Relaxed point defects in HfGe2O6 (Pbcn)

Each is one defect in a periodic cell, named by the atoms that it adds and removes. Nearby atoms may have rearranged, and its site needn't be the most stable one. Unless it was free, the lattice is the bulk crystal's, which may come from another functional.

Hf in place of one O atom (Ge32Hf17O95, charge +4), loosely relaxed in r2SCAN:
144
Lattice="0 -10.4756 0 0 -5.2378 9.8947 -13.6885 0 0" pbc="T T T"
O -7.949 -10.177 0.075
O -12.362 -7.448 0.075
O -12.52 -2.358 0.113
O -8.042 -4.899 0.156
O -5.745 -8.316 0.359
O -1.153 -5.716 0.355
O -5.688 -3.05 0.355
O -1.164 -0.471 0.351
O -10.406 -3.428 0.729
O -10.221 -0.838 0.713
O -10.318 -8.642 0.762
O -10.072 -5.976 0.823
Ge -4.545 -9.614 0.896
Ge -8.572 -8.756 0.865
Ge -2.342 -6.999 0.889
Ge -4.467 -4.345 0.872
Ge -2.347 -1.761 0.9
Hf -0.163 -9.328 1.195
Hf -0.069 -4.161 1.231
Hf -6.791 -1.532 1.194
Hf -6.637 -6.555 1.314
Ge -11.373 -2.081 1.503
Ge -11.417 -6.921 1.629
Ge -9.116 -4.378 1.608
O -3.616 -11.129 1.697
O -3.265 -8.532 1.684
O -3.567 -5.893 1.686
O -3.276 -3.258 1.707
O -12.533 -11.083 2.111
O -8.011 -2.999 2.145
Hf -10.844 -10.021 2.203
O -7.835 -8.011 2.206
O -12.642 -5.772 2.193
O -5.759 -10.144 2.32
O -12.279 -8.496 2.324
O -1.186 -7.54 2.33
O -5.595 -4.853 2.307
O -1.211 -2.261 2.337
O -12.408 -3.127 2.615
O -8.673 -10.313 2.739
O -8.008 -5.512 2.66
O -1.148 -10.044 2.83
O -5.618 -7.377 2.84
O -1.173 -4.799 2.843
O -5.731 -2.163 2.824
O -10.494 -12.132 3.242
O -10.364 -7.152 3.191
O -10.1 -4.496 3.277
Ge -4.542 -11.344 3.362
Ge -2.329 -8.736 3.37
Ge -4.452 -6.09 3.384
Ge -2.327 -3.467 3.361
Hf -6.836 -3.758 3.712
Hf -0.075 -11.627 3.792
Hf -6.877 -8.949 3.771
Hf -0.084 -6.366 3.797
O -3.603 -9.806 4.143
Ge -9.177 -6.072 4.074
Ge -11.414 -3.566 4.143
O -3.29 -12.439 4.157
Ge -9.105 -11.379 4.185
O -3.23 -7.196 4.167
O -3.556 -4.575 4.158
Ge -11.214 -8.822 4.386
O -7.934 -12.631 4.605
O -12.671 -10.062 4.64
O -8.009 -7.396 4.638
O -12.599 -4.817 4.669
O -5.619 -10.851 4.816
O -1.208 -8.211 4.818
O -5.609 -5.605 4.789
O -1.225 -2.971 4.807
O -12.389 -7.505 5.046
O -12.453 -12.738 5.07
O -8.069 -4.859 5.101
O -8.022 -10.127 5.178
O -1.217 -10.939 5.308
O -5.709 -8.314 5.294
O -1.184 -5.683 5.342
O -5.705 -3.088 5.298
O -10.151 -5.861 5.732
O -10.386 -3.251 5.729
Ge -2.372 -12.251 5.835
O -10.12 -11.097 5.75
Ge -4.517 -9.614 5.822
Ge -4.501 -4.389 5.794
Ge -2.348 -7.018 5.855
O -10.364 -8.475 5.962
Hf -6.794 -11.962 6.209
Hf -0.056 -9.38 6.202
Hf -6.831 -6.726 6.199
Hf -0.071 -4.108 6.221
Ge -11.364 -12.226 6.533
O -3.289 -13.77 6.627
O -3.582 -11.14 6.636
Ge -9.115 -9.624 6.63
O -3.273 -8.535 6.637
Ge -11.378 -6.946 6.577
O -3.566 -5.908 6.639
Ge -9.157 -4.38 6.557
O -7.938 -13.58 7.113
O -12.552 -10.953 7.094
O -7.935 -8.335 7.12
O -12.582 -5.695 7.122
O -5.606 -4.928 7.225
O -1.246 -12.75 7.274
O -5.622 -10.127 7.272
O -1.244 -7.491 7.307
O -12.483 -13.477 7.517
O -12.508 -8.243 7.533
O -8.056 -10.898 7.62
O -8.097 -5.655 7.551
O -5.658 -12.646 7.777
O -1.158 -10.045 7.787
O -5.684 -7.414 7.767
O -1.154 -4.788 7.809
O -10.387 -12.471 8.188
O -10.12 -9.855 8.231
O -10.47 -7.225 8.224
O -10.107 -4.583 8.237
Ge -2.359 -13.959 8.295
Ge -4.471 -11.317 8.292
Ge -2.321 -8.724 8.312
Ge -4.477 -6.136 8.298
Hf -6.647 -14.275 8.526
Hf -0.017 -11.621 8.657
Hf -6.806 -8.994 8.661
Hf -0.029 -6.393 8.665
Ge -11.425 -13.971 8.926
Ge -11.427 -8.794 8.944
Ge -9.214 -11.322 9.032
Ge -9.206 -6.175 8.996
O -3.603 -15.036 9.099
O -3.279 -12.434 9.117
O -3.559 -9.806 9.113
O -3.269 -7.207 9.13
O -12.538 -15.244 9.626
O -8.018 -12.692 9.631
O -12.57 -10.069 9.574
O -7.986 -7.415 9.56
O -1.23 -13.44 9.734
O -5.591 -10.803 9.721
O -5.597 -5.611 9.723
O -1.25 -8.244 9.779

Hf in place of one O atom (Ge32Hf17O95, charge +6), loosely relaxed in r2SCAN:
144
Lattice="0 -10.4756 0 0 -5.2378 9.8947 -13.6885 0 0" pbc="T T T"
O -12.43 -7.49 0.088
O -12.515 -2.409 0.079
O -7.995 -10.204 0.184
O -8.052 -4.926 0.168
O -1.152 -5.727 0.312
O -5.67 -3.084 0.328
O -5.741 -8.318 0.363
O -1.2 -0.45 0.358
O -10.397 -3.486 0.723
O -10.401 -8.665 0.832
O -10.062 -6.028 0.849
O -10.272 -0.854 0.764
Ge -4.555 -9.618 0.897
Ge -8.65 -8.741 0.886
Ge -2.355 -7.006 0.864
Ge -4.463 -4.382 0.861
Ge -2.383 -1.76 0.883
Hf -0.213 -9.314 1.173
Hf -0.077 -4.173 1.177
Hf -6.724 -1.593 1.168
Hf -6.632 -6.594 1.316
Ge -11.377 -2.163 1.483
Ge -11.461 -6.919 1.561
Ge -9.096 -4.402 1.633
O -3.635 -11.13 1.694
O -3.247 -8.554 1.676
O -3.559 -5.904 1.682
O -3.29 -3.262 1.689
O -12.62 -11.19 2.036
O -7.822 -8.078 2.217
O -12.633 -5.763 2.191
O -7.994 -3.021 2.156
O -5.793 -10.173 2.333
Hf -10.984 -10.112 2.26
O -1.185 -7.541 2.301
O -5.596 -4.879 2.298
O -1.239 -2.266 2.317
O -12.272 -8.412 2.438
O -12.45 -3.162 2.602
O -8.01 -5.556 2.678
O -5.605 -7.398 2.849
O -1.202 -4.784 2.803
O -5.696 -2.198 2.828
O -1.083 -10.037 2.86
O -9.108 -10.117 3.02
O -10.358 -7.235 3.277
O -10.116 -4.581 3.287
Ge -2.364 -3.461 3.346
O -10.482 -1.843 3.255
Ge -4.549 -11.344 3.365
Ge -2.317 -8.739 3.368
Ge -4.454 -6.096 3.385
Hf -0.081 -11.726 3.69
Hf -6.799 -3.773 3.721
Hf -6.837 -8.939 3.823
Hf -0.171 -6.289 3.76
O -3.259 -12.41 4.149
O -3.585 -9.804 4.14
Ge -9.128 -6.056 4.129
Ge -11.396 -3.55 4.129
Ge -9.156 -11.459 4.249
O -3.2 -7.183 4.156
O -3.568 -4.567 4.15
O -11.978 -10.037 4.264
Ge -11.34 -8.375 4.32
O -7.911 -12.643 4.59
O -7.984 -7.393 4.661
O -12.611 -4.787 4.667
O -5.596 -10.842 4.822
O -1.187 -8.218 4.804
O -5.609 -5.597 4.789
O -1.21 -2.96 4.768
O -12.442 -12.699 5.041
O -8.057 -4.847 5.134
O -7.971 -10.173 5.203
O -12.535 -7.38 5.153
O -1.061 -10.927 5.275
O -5.675 -8.292 5.316
O -1.212 -5.647 5.347
O -5.695 -3.077 5.304
O -10.395 -3.251 5.746
Ge -2.325 -12.22 5.808
O -10.081 -11.123 5.797
Ge -4.493 -9.613 5.822
O -10.347 -8.427 5.83
O -10.145 -5.848 5.767
Ge -4.497 -4.377 5.8
Ge -2.347 -7.006 5.852
Hf -6.788 -11.951 6.213
Hf -0.064 -9.352 6.239
Hf -6.818 -6.706 6.228
Hf -0.076 -4.097 6.218
Ge -11.369 -12.224 6.528
O -3.268 -13.759 6.604
O -3.53 -11.12 6.625
Ge -9.113 -9.607 6.583
O -3.258 -8.521 6.634
O -3.57 -5.903 6.637
Ge -9.15 -4.357 6.589
Ge -11.355 -6.896 6.668
O -12.563 -10.914 7.005
O -7.948 -13.551 7.125
O -7.954 -8.318 7.114
O -1.235 -12.735 7.249
O -12.568 -5.656 7.182
O -5.612 -4.919 7.226
O -5.597 -10.132 7.268
O -1.21 -7.503 7.282
O -12.5 -13.445 7.526
O -12.453 -8.252 7.51
O -8.031 -10.873 7.64
O -8.081 -5.616 7.604
O -5.657 -12.655 7.777
O -1.138 -10.001 7.761
O -5.692 -7.417 7.779
O -1.158 -4.784 7.81
O -10.426 -12.455 8.216
O -10.115 -9.857 8.187
O -10.426 -7.232 8.247
Ge -2.382 -13.96 8.273
Ge -4.468 -11.324 8.279
Ge -2.345 -8.704 8.306
Ge -4.491 -6.123 8.288
O -10.104 -4.574 8.278
Hf -6.663 -14.272 8.543
Hf -0.013 -11.632 8.621
Hf -6.827 -9.02 8.642
Hf -0.056 -6.377 8.683
Ge -11.443 -13.982 8.93
Ge -11.408 -8.824 8.931
Ge -9.204 -11.324 9.019
Ge -9.182 -6.168 9.047
O -3.614 -15.039 9.094
O -3.283 -12.442 9.1
O -3.543 -9.821 9.105
O -3.275 -7.199 9.112
O -12.555 -10.112 9.54
O -8.049 -12.724 9.639
O -7.986 -7.438 9.575
O -12.548 -15.245 9.664
O -1.243 -13.442 9.705
O -5.586 -10.827 9.719
O -5.615 -5.605 9.717
O -1.257 -8.225 9.761

Hf in place of one O atom (Ge32Hf17O95, charge +3, atomic moments summing to 0.9 μB), loosely relaxed in r2SCAN:
144
Lattice="0 -10.4756 0 0 -5.2378 9.8947 -13.6885 0 0" pbc="T T T"
O -12.342 -7.327 0.001
O -8.022 -10.144 0.103
O -8.02 -4.881 0.135
O -12.473 -2.34 0.098
O -1.148 -5.687 0.341
O -1.215 -0.476 0.326
O -5.678 -8.3 0.359
O -5.693 -3.06 0.361
O -10.349 -3.383 0.713
O -10.265 -0.754 0.695
O -10.367 -8.523 0.756
O -10.068 -5.91 0.79
Ge -4.507 -9.614 0.893
Ge -2.356 -6.954 0.88
Ge -4.499 -4.358 0.88
Ge -2.368 -1.796 0.896
Hf -0.34 -9.324 1.199
Hf -6.735 -6.657 1.242
Hf -0.053 -4.153 1.237
Hf -6.813 -1.515 1.238
Ge -8.792 -9.424 1.533
Ge -11.325 -2.079 1.505
Ge -11.394 -6.898 1.556
Ge -9.099 -4.402 1.586
O -3.576 -11.148 1.706
O -3.222 -8.54 1.667
O -3.566 -5.882 1.7
O -3.279 -3.285 1.711
O -12.753 -11.181 2.045
Hf -11.254 -9.945 2.06
O -7.798 -8.176 2.195
O -12.613 -5.737 2.18
O -7.994 -3.048 2.16
O -12.478 -8.352 2.324
O -1.233 -7.507 2.328
O -5.604 -4.856 2.33
O -1.214 -2.296 2.339
O -5.601 -10.086 2.355
O -8.031 -5.573 2.635
O -12.342 -3.128 2.621
O -8.014 -10.777 2.671
O -5.626 -7.373 2.834
O -1.155 -4.806 2.849
O -5.709 -2.158 2.841
O -1.213 -10.042 2.861
O -10.512 -11.857 3.143
O -10.408 -7.095 3.212
O -10.074 -4.465 3.282
Ge -4.521 -11.336 3.367
Ge -2.361 -8.707 3.398
Ge -4.485 -6.073 3.381
Ge -2.331 -3.491 3.369
Hf -6.818 -3.765 3.717
Hf -0.087 -11.656 3.8
Hf -6.732 -8.942 3.785
Hf -0.068 -6.395 3.765
Ge -9.052 -11.385 4.125
Ge -9.147 -6.073 4.077
O -3.274 -12.431 4.168
O -3.593 -9.802 4.186
O -3.251 -7.18 4.182
O -3.565 -4.574 4.182
Ge -11.426 -3.643 4.168
Ge -11.121 -8.722 4.28
O -12.631 -10.068 4.532
O -7.954 -12.665 4.644
O -7.972 -7.377 4.634
O -12.605 -4.86 4.689
O -5.633 -10.823 4.827
O -1.207 -8.198 4.82
O -5.617 -5.595 4.817
O -1.219 -2.978 4.815
O -12.433 -12.758 5.049
O -8.113 -10.033 5.048
O -12.392 -7.525 5.048
O -8.061 -4.858 5.107
O -1.197 -10.932 5.317
O -5.659 -8.279 5.339
O -1.165 -5.69 5.336
O -5.69 -3.079 5.302
O -10.111 -11.103 5.701
O -10.15 -5.857 5.726
O -10.379 -3.257 5.705
Ge -2.365 -12.239 5.839
Ge -4.523 -4.389 5.843
Ge -4.501 -9.61 5.858
O -10.346 -8.461 5.903
Ge -2.345 -6.993 5.867
Hf -13.674 -9.378 6.138
Hf -6.777 -11.993 6.225
Hf -6.84 -6.705 6.216
Hf -0.064 -4.108 6.241
Ge -11.334 -12.227 6.513
O -3.283 -13.763 6.634
O -3.577 -11.137 6.648
Ge -9.117 -9.625 6.594
O -3.255 -8.52 6.649
Ge -11.373 -6.948 6.577
Ge -9.157 -4.369 6.562
O -3.577 -5.895 6.659
O -12.532 -10.949 7.05
O -7.952 -13.567 7.108
O -7.936 -8.33 7.105
O -12.574 -5.698 7.16
O -1.238 -12.739 7.27
O -5.607 -10.105 7.298
O -1.245 -7.449 7.328
O -5.623 -4.875 7.293
O -12.452 -13.483 7.515
O -12.481 -8.248 7.515
O -8.044 -10.881 7.55
O -8.097 -5.632 7.564
O -5.667 -12.64 7.786
O -1.118 -10.001 7.751
O -5.702 -7.388 7.789
O -1.134 -4.766 7.828
O -10.347 -12.464 8.147
O -10.095 -9.863 8.209
O -10.436 -7.227 8.207
O -10.14 -4.589 8.211
Ge -2.368 -13.942 8.289
Ge -4.492 -11.317 8.309
Ge -2.314 -8.723 8.306
Ge -4.509 -6.107 8.324
Hf -0.004 -11.587 8.631
Hf -6.782 -14.213 8.657
Hf -6.814 -8.972 8.671
Hf -0.036 -6.406 8.681
Ge -11.385 -8.791 8.928
Ge -11.373 -13.908 8.964
Ge -9.134 -11.375 9.018
Ge -9.201 -6.138 8.995
O -3.571 -15.047 9.114
O -3.284 -12.427 9.117
O -3.545 -9.813 9.12
O -3.29 -7.215 9.13
O -7.951 -12.648 9.607
O -12.569 -10.024 9.558
O -7.998 -7.396 9.58
O -1.234 -13.394 9.711
O -5.584 -10.818 9.749
O -12.513 -15.155 9.762
O -1.235 -8.233 9.773
O -5.605 -5.6 9.776

Hf in place of one O atom (Ge32Hf17O95, charge +1, atomic moments summing to 0.8 μB), loosely relaxed in r2SCAN:
144
Lattice="0 -10.4756 0 0 -5.2378 9.8947 -13.6885 0 0" pbc="T T T"
O -8.016 -10.157 0.126
O -8.024 -4.87 0.141
O -12.493 -2.297 0.111
O -5.654 -8.297 0.33
O -1.179 -5.679 0.341
O -5.682 -3.077 0.336
O -1.172 -0.475 0.337
O -10.425 -8.387 0.611
O -10.403 -3.39 0.737
O -10.264 -0.818 0.74
O -10.089 -5.871 0.755
Ge -4.491 -9.6 0.885
Ge -2.367 -6.95 0.88
Ge -4.502 -4.364 0.881
Ge -2.356 -1.781 0.891
Hf -0.321 -9.29 1.202
Hf -0.067 -4.137 1.232
Hf -6.8 -1.539 1.217
Hf -6.731 -6.664 1.263
Ge -11.402 -6.884 1.506
Ge -9.123 -4.408 1.591
Ge -11.374 -2.069 1.574
O -3.542 -11.138 1.7
Ge -8.707 -9.549 1.709
O -3.206 -8.533 1.665
O -3.569 -5.874 1.705
O -3.274 -3.283 1.702
Hf -11.138 -9.776 1.896
O -12.614 -5.722 2.149
O -7.982 -3.074 2.14
O -12.572 -11.142 2.187
O -7.67 -8.228 2.184
O -12.528 -8.309 2.303
O -1.241 -7.484 2.339
O -5.604 -4.846 2.34
O -1.228 -2.263 2.341
O -5.501 -10.032 2.386
O -8.025 -5.602 2.619
O -12.477 -3.16 2.604
O -7.762 -10.852 2.698
O -5.591 -7.363 2.846
O -1.167 -4.8 2.846
O -5.672 -2.168 2.82
O -1.182 -10.023 2.863
O -10.378 -7.194 3.113
O -10.11 -4.611 3.246
O -10.436 -2.057 3.226
Ge -4.506 -11.331 3.357
Ge -2.346 -8.689 3.405
Ge -4.486 -6.054 3.393
Ge -2.332 -3.485 3.363
Hf -6.853 -3.749 3.725
Hf -0.087 -11.653 3.807
Hf -6.696 -8.974 3.813
Hf -0.009 -6.375 3.753
Ge -9.139 -11.349 4.032
Ge -9.179 -6.135 4.03
Ge -11.35 -3.542 4.09
O -3.274 -12.43 4.168
O -3.554 -9.796 4.204
O -3.243 -7.16 4.191
O -3.569 -4.559 4.19
Ge -11.233 -8.887 4.306
O -7.99 -12.652 4.618
O -7.973 -7.409 4.62
O -12.552 -4.814 4.65
O -12.689 -10.074 4.652
O -5.595 -10.824 4.83
O -1.21 -8.19 4.834
O -5.621 -5.587 4.834
O -1.227 -2.975 4.812
O -12.398 -7.52 5.042
O -12.464 -12.744 5.07
O -8.022 -10.087 5.131
O -8.079 -4.881 5.091
O -1.215 -10.93 5.324
O -1.134 -5.682 5.324
O -5.713 -3.064 5.294
O -5.637 -8.265 5.35
O -10.134 -5.904 5.712
O -10.411 -3.283 5.729
Ge -2.374 -12.236 5.84
O -10.12 -11.112 5.752
Ge -4.549 -4.366 5.846
Ge -4.488 -9.606 5.866
O -10.374 -8.506 5.885
Ge -2.333 -6.966 5.861
Hf -6.855 -11.962 6.175
Hf -0.04 -9.351 6.199
Hf -6.873 -6.703 6.208
Hf -0.011 -4.098 6.193
Ge -11.354 -12.21 6.518
Ge -9.178 -4.383 6.548
O -3.296 -13.751 6.633
Ge -9.123 -9.639 6.587
Ge -11.362 -6.97 6.558
O -3.578 -11.128 6.658
O -3.256 -8.498 6.655
O -3.573 -5.876 6.658
O -7.98 -13.563 7.094
O -12.565 -10.938 7.081
O -7.956 -8.316 7.103
O -12.555 -5.696 7.139
O -1.252 -12.727 7.272
O -5.601 -10.073 7.306
O -1.244 -7.439 7.329
O -5.624 -4.847 7.311
O -12.47 -13.476 7.51
O -12.487 -8.229 7.533
O -8.038 -10.864 7.584
O -8.102 -5.621 7.572
O -5.712 -12.614 7.756
O -1.17 -9.991 7.769
O -5.722 -7.363 7.786
O -1.108 -4.749 7.806
O -10.365 -12.439 8.134
O -10.098 -9.843 8.22
O -10.433 -7.217 8.209
O -10.156 -4.589 8.207
Ge -2.356 -13.944 8.276
Ge -4.524 -11.327 8.302
Ge -2.348 -8.701 8.317
Ge -4.522 -6.091 8.317
Hf -0.039 -11.576 8.634
Hf -6.828 -14.191 8.665
Hf -6.839 -8.979 8.664
Hf -0.013 -6.39 8.668
Ge -11.382 -13.868 8.943
Ge -9.145 -11.367 9.025
Ge -11.379 -8.766 8.961
Ge -9.208 -6.118 9.028
O -3.549 -15.051 9.111
O -3.295 -12.426 9.108
O -3.559 -9.811 9.122
O -3.296 -7.197 9.125
O -12.6 -9.988 9.547
O -7.947 -12.632 9.609
O -8.004 -7.408 9.57
O -1.252 -13.397 9.715
O -12.505 -15.142 9.771
O -5.587 -10.83 9.757
O -1.25 -8.221 9.769
O -5.582 -5.605 9.795
O -12.428 -12.523 9.869

Hf in place of one O atom (Ge32Hf17O95, charge +5, atomic moments summing to 0.8 μB), loosely relaxed in r2SCAN:
144
Lattice="0 -10.4756 0 0 -5.2378 9.8947 -13.6885 0 0" pbc="T T T"
O -7.961 -10.187 0.11
O -12.386 -7.48 0.104
O -12.516 -2.372 0.1
O -8.053 -4.903 0.154
O -1.15 -5.72 0.347
O -5.679 -3.067 0.338
O -5.746 -8.319 0.361
O -1.166 -0.463 0.36
O -10.399 -3.447 0.725
O -10.24 -0.85 0.709
O -10.332 -8.656 0.785
Ge -8.581 -8.734 0.848
O -10.066 -6.002 0.84
Ge -4.548 -9.616 0.897
Ge -2.344 -7.005 0.883
Ge -4.46 -4.359 0.866
Ge -2.355 -1.758 0.898
Hf -0.172 -9.327 1.192
Hf -0.073 -4.166 1.212
Hf -6.752 -1.565 1.176
Hf -6.629 -6.567 1.315
Ge -11.38 -2.121 1.499
Ge -11.43 -6.925 1.616
Ge -9.108 -4.386 1.619
O -3.624 -11.128 1.697
O -3.262 -8.537 1.684
O -3.562 -5.896 1.684
O -3.278 -3.256 1.702
O -12.532 -11.11 2.112
Hf -10.826 -10.082 2.198
O -7.831 -8.03 2.203
O -12.639 -5.782 2.205
O -8.003 -3.008 2.153
O -5.778 -10.16 2.321
O -1.181 -7.542 2.322
O -5.594 -4.863 2.3
O -1.215 -2.253 2.337
O -12.255 -8.5 2.394
O -12.419 -3.149 2.611
O -8.014 -5.533 2.666
O -8.819 -10.248 2.837
O -1.131 -10.04 2.838
O -5.612 -7.385 2.842
O -1.188 -4.786 2.83
O -5.715 -2.181 2.825
O -10.484 -12.186 3.241
O -10.386 -7.206 3.25
O -10.114 -4.538 3.282
Ge -4.544 -11.345 3.364
Ge -2.327 -8.737 3.37
Ge -4.449 -6.092 3.382
Ge -2.339 -3.453 3.359
Hf -6.813 -3.77 3.718
Hf -0.072 -11.642 3.768
Hf -6.865 -8.947 3.785
Hf -0.145 -6.319 3.788
O -3.599 -9.804 4.142
Ge -9.161 -6.071 4.1
Ge -11.415 -3.568 4.146
O -3.28 -12.426 4.158
Ge -9.105 -11.429 4.215
O -3.219 -7.189 4.163
O -3.559 -4.569 4.153
Ge -11.342 -8.618 4.311
O -7.915 -12.652 4.61
O -12.575 -10.006 4.596
O -8 -7.398 4.642
O -12.618 -4.798 4.675
O -5.61 -10.85 4.817
O -1.206 -8.208 4.815
O -5.607 -5.601 4.785
O -1.217 -2.96 4.798
O -12.445 -12.719 5.06
O -12.459 -7.414 5.08
O -8.063 -4.857 5.11
O -8 -10.153 5.185
O -1.17 -10.932 5.304
O -5.699 -8.309 5.299
O -5.695 -3.085 5.303
O -1.208 -5.66 5.357
O -10.131 -11.086 5.731
O -10.149 -5.851 5.744
O -10.384 -3.244 5.732
Ge -2.355 -12.24 5.831
Ge -4.509 -9.615 5.821
Ge -4.493 -4.386 5.796
O -10.373 -8.46 5.858
Ge -2.35 -7.019 5.859
Hf -6.782 -11.957 6.217
Hf -0.049 -9.371 6.203
Hf -6.821 -6.72 6.204
Hf -0.081 -4.1 6.229
Ge -11.368 -12.22 6.53
O -3.277 -13.769 6.623
O -3.565 -11.135 6.634
Ge -9.128 -9.611 6.591
O -3.268 -8.534 6.639
Ge -11.373 -6.923 6.602
O -3.569 -5.91 6.64
Ge -9.15 -4.367 6.566
O -7.936 -13.571 7.119
O -12.558 -10.945 7.077
O -7.954 -8.328 7.108
O -12.575 -5.677 7.149
O -5.604 -4.93 7.222
O -1.241 -12.748 7.271
O -5.615 -10.132 7.269
O -1.23 -7.499 7.299
O -12.488 -13.466 7.526
O -12.485 -8.245 7.517
O -8.059 -10.886 7.614
O -8.085 -5.641 7.562
O -5.65 -12.651 7.779
O -1.143 -10.037 7.782
O -5.689 -7.419 7.769
O -1.156 -4.789 7.82
O -10.401 -12.463 8.197
O -10.127 -9.854 8.199
O -10.444 -7.235 8.213
O -10.102 -4.58 8.247
Ge -2.366 -13.96 8.294
Ge -4.466 -11.319 8.289
Ge -2.32 -8.724 8.31
Ge -4.478 -6.137 8.294
Hf -6.643 -14.279 8.527
Hf -0.017 -11.625 8.648
Hf -6.819 -9.006 8.643
Hf -0.041 -6.387 8.67
Ge -11.429 -13.978 8.926
Ge -11.422 -8.804 8.935
Ge -9.213 -11.314 9.021
Ge -9.189 -6.176 8.996
O -3.607 -15.038 9.099
O -3.277 -12.437 9.115
O -3.55 -9.813 9.111
O -3.265 -7.206 9.125
O -12.529 -15.25 9.649
O -8.019 -12.688 9.62
O -12.558 -10.085 9.57
O -7.984 -7.424 9.562
O -1.231 -13.444 9.731
O -5.587 -10.811 9.719
O -5.6 -5.612 9.717
O -1.249 -8.239 9.777

Ge in place of one O atom (Ge33Hf16O95, charge +2), loosely relaxed in r2SCAN:
144
Lattice="0 -10.4756 0 0 -5.2378 9.8947 -13.6885 0 0" pbc="T T T"
O -8.056 -10.141 0.119
O -12.489 -7.468 0.103
O -8.052 -4.881 0.128
O -12.501 -2.302 0.104
O -5.699 -8.325 0.364
O -1.129 -5.696 0.357
O -5.701 -3.076 0.363
O -1.107 -0.458 0.379
O -10.382 -8.423 0.626
O -10.172 -0.765 0.599
O -10.384 -3.348 0.712
O -10.106 -5.895 0.78
Ge -4.507 -9.619 0.895
Ge -2.339 -6.975 0.888
Ge -4.505 -4.357 0.895
Ge -2.316 -1.752 0.9
Hf -0.06 -9.261 1.177
Hf -6.81 -6.705 1.226
Hf -0.004 -4.12 1.222
Hf -6.842 -1.502 1.258
Ge -9.095 -9.49 1.449
Ge -11.314 -1.906 1.419
Ge -11.376 -6.971 1.559
Ge -9.14 -4.395 1.584
O -3.551 -11.136 1.706
O -3.266 -8.517 1.691
O -3.559 -5.883 1.697
O -3.257 -3.269 1.703
O -7.941 -8.274 2.12
O -12.555 -5.686 2.149
O -12.361 -10.9 2.158
O -7.996 -3.072 2.179
O -5.595 -10.107 2.349
O -1.237 -7.475 2.335
O -5.604 -4.871 2.334
O -1.182 -2.239 2.349
O -12.463 -8.223 2.543
O -8.07 -5.605 2.613
O -12.319 -2.987 2.577
O -7.987 -10.819 2.703
Ge -10.819 -10.155 2.82
O -1.111 -9.996 2.802
O -5.689 -7.389 2.81
O -1.132 -4.759 2.819
O -5.697 -2.176 2.83
O -10.357 -12.003 3.225
O -10.408 -7.173 3.253
O -10.104 -4.488 3.269
Ge -4.518 -11.346 3.363
Ge -2.337 -8.725 3.357
Ge -4.499 -6.107 3.354
Ge -2.329 -3.475 3.362
Hf -6.814 -8.971 3.694
Hf -0.063 -6.342 3.702
Hf -6.777 -3.799 3.721
Hf -0.094 -11.561 3.791
Ge -9.159 -6.091 4.075
Ge -11.417 -3.549 4.119
O -3.275 -12.446 4.166
Ge -8.897 -11.463 4.192
O -3.567 -9.829 4.169
O -3.278 -7.209 4.163
O -3.551 -4.592 4.165
Ge -11.441 -8.578 4.261
O -7.978 -7.39 4.61
O -12.616 -4.762 4.637
O -7.856 -12.733 4.717
O -12.741 -9.955 4.656
O -5.623 -10.863 4.83
O -1.237 -8.218 4.812
O -5.609 -5.62 4.805
O -1.214 -2.967 4.813
O -12.411 -12.658 5.013
O -8.116 -10.012 5.043
O -12.492 -7.37 5.113
O -8.059 -4.869 5.085
O -1.22 -10.939 5.32
O -5.7 -8.326 5.293
O -1.173 -5.689 5.302
O -5.651 -3.108 5.309
O -10.094 -11.103 5.694
O -10.146 -5.852 5.718
O -10.375 -3.232 5.685
Ge -2.371 -12.261 5.848
Ge -4.52 -9.622 5.832
O -10.434 -8.461 5.831
Ge -2.346 -7.006 5.83
Ge -4.497 -4.419 5.837
Hf -0.097 -9.333 6.25
Hf -6.83 -6.742 6.187
Hf -0.071 -4.112 6.228
Hf -6.708 -12.013 6.289
Ge -11.352 -12.198 6.512
Ge -9.153 -4.36 6.535
O -3.268 -13.787 6.642
Ge -9.165 -9.603 6.558
O -3.275 -8.539 6.641
Ge -11.365 -6.927 6.589
O -3.574 -5.921 6.648
O -3.591 -11.16 6.65
O -7.937 -13.58 7.114
O -12.57 -10.932 7.071
O -7.966 -8.331 7.093
O -12.575 -5.673 7.119
O -1.237 -12.75 7.286
O -5.616 -10.135 7.295
O -1.243 -7.491 7.292
O -5.614 -4.894 7.292
O -12.459 -13.464 7.501
O -8.063 -10.877 7.528
O -12.497 -8.223 7.542
O -8.072 -5.641 7.541
O -5.634 -12.681 7.821
O -1.188 -10.04 7.802
O -5.694 -7.419 7.771
O -1.171 -4.796 7.797
O -10.403 -12.432 8.151
O -10.116 -9.851 8.186
O -10.42 -7.241 8.174
O -10.127 -4.593 8.157
Ge -2.358 -13.962 8.313
Ge -4.487 -11.322 8.333
Ge -2.348 -8.706 8.322
Ge -4.524 -6.117 8.32
Hf -6.803 -14.26 8.678
Hf -0.016 -11.616 8.65
Hf -6.825 -8.992 8.67
Hf -0.031 -6.368 8.666
Ge -11.385 -8.783 8.936
Ge -11.369 -13.955 8.952
Ge -9.155 -11.37 9.001
Ge -9.163 -6.163 8.958
O -3.577 -15.057 9.123
O -3.264 -12.428 9.125
O -3.569 -9.805 9.131
O -3.27 -7.188 9.127
O -12.559 -10.04 9.542
O -12.566 -15.226 9.564
O -7.957 -12.647 9.554
O -7.961 -7.416 9.56
O -1.246 -13.454 9.753
O -5.598 -10.841 9.765
O -1.237 -8.225 9.77
O -5.616 -5.618 9.776
